Relaxed structures: P-3m1 ZrTe2(0001) on Fm-3m BaSe(100)

5 cells of ZrTe2(0001) on 3 of BaSe(100), with [1-100] along [001]; the film is strained by −0.6% and −4.3% in the plane and +2.0% along its normal. The learned potential PET-MAD placed the film on the substrate, for up to three pairs of terminations. DFT then relaxed up to 6 Å on each side of the interface, with the rest of the substrate held and the rest of the film rigid, and the same atoms of each slab alone.

The interface (18 Ba, 18 Se, 20 Te and 10 Zr atoms), relaxed in r2SCAN+rVV10:
66
Lattice="4.6734 4.6734 0 -9.3468 4.6734 0 0 0 44.8" pbc="T T F"
Se 0.002 0.005 7.242
Se -4.672 4.679 7.242
Se 0.002 4.679 7.242
Ba -2.334 2.341 7.265
Ba 2.339 2.341 7.265
Ba -2.334 7.014 7.265
Ba 0.003 0.005 10.495
Se -2.335 2.343 10.5
Se 2.338 2.343 10.5
Ba -4.67 4.679 10.495
Ba 0.003 4.679 10.495
Se -2.335 7.017 10.5
Se 0 0 13.815
Ba -2.337 2.337 13.815
Ba 2.337 2.337 13.815
Se -4.673 4.673 13.815
Se 0 4.673 13.815
Ba -2.337 7.01 13.815
Ba 0 0 17.12
Se -2.337 2.337 17.12
Se 2.337 2.337 17.12
Ba -4.673 4.673 17.12
Ba 0 4.673 17.12
Se -2.337 7.01 17.12
Se 0.005 0.006 20.449
Ba -2.337 2.339 20.425
Ba 2.342 2.344 20.423
Se -4.676 4.673 20.442
Se -0.001 4.676 20.444
Ba -2.34 7.009 20.426
Ba 0.018 0.021 23.731
Se -2.339 2.349 23.668
Se 2.349 2.348 23.661
Ba -4.69 4.66 23.723
Ba -0.004 4.673 23.725
Se -2.334 7.011 23.673
Te -0.435 2.706 27.011
Te 3.276 3.648 27.028
Te -6.992 4.608 26.998
Te -3.218 5.557 27.01
Te 0.513 6.481 27.004
Zr -2.02 1.148 28.844
Zr -4.826 3.957 28.816
Zr -1.078 4.884 28.823
Zr -3.891 7.696 28.832
Zr 1.717 2.08 28.858
Te -2.663 3.32 30.637
Te -5.459 6.113 30.648
Te -1.722 7.054 30.633
Te 0.141 0.506 30.662
Te 1.073 4.252 30.656
Te -0.5 2.651 33.844
Te 3.239 3.586 33.844
Te -7.043 4.52 33.844
Te -3.304 5.455 33.844
Te 0.435 6.39 33.844
Zr -2.077 1.07 35.657
Zr 1.662 2.005 35.657
Zr -4.881 3.874 35.657
Zr -1.142 4.809 35.657
Zr -3.946 7.613 35.657
Te 0.092 0.439 37.475
Te -2.712 3.243 37.475
Te 1.027 4.177 37.475
Te -5.516 6.047 37.475
Te -1.777 6.981 37.475

The strained slab of P-3m1 ZrTe2(0001) alone (20 Te and 10 Zr atoms), relaxed in r2SCAN+rVV10:
30
Lattice="4.6734 4.6734 0 -9.3468 4.6734 0 0 0 24" pbc="T T F"
Te -0.429 2.731 6.736
Te 3.309 3.666 6.735
Te -6.973 4.6 6.735
Te -3.232 5.534 6.736
Te 0.504 6.469 6.736
Zr -2.004 1.147 8.555
Zr 1.735 2.082 8.555
Zr -4.809 3.951 8.556
Zr -1.07 4.886 8.556
Zr -3.874 7.689 8.555
Te 0.162 0.518 10.37
Te -2.643 3.323 10.37
Te 1.096 4.258 10.37
Te -5.446 6.128 10.37
Te -1.708 7.062 10.37
Te -0.481 2.678 13.634
Te 3.258 3.612 13.634
Te -7.024 4.547 13.634
Te -3.285 5.482 13.634
Te 0.454 6.416 13.634
Zr -2.058 1.097 15.446
Zr 1.681 2.032 15.446
Zr -4.862 3.901 15.446
Zr -1.123 4.836 15.446
Zr -3.927 7.64 15.446
Te 0.111 0.465 17.265
Te -2.693 3.269 17.265
Te 1.046 4.204 17.265
Te -5.497 6.073 17.265
Te -1.758 7.008 17.265
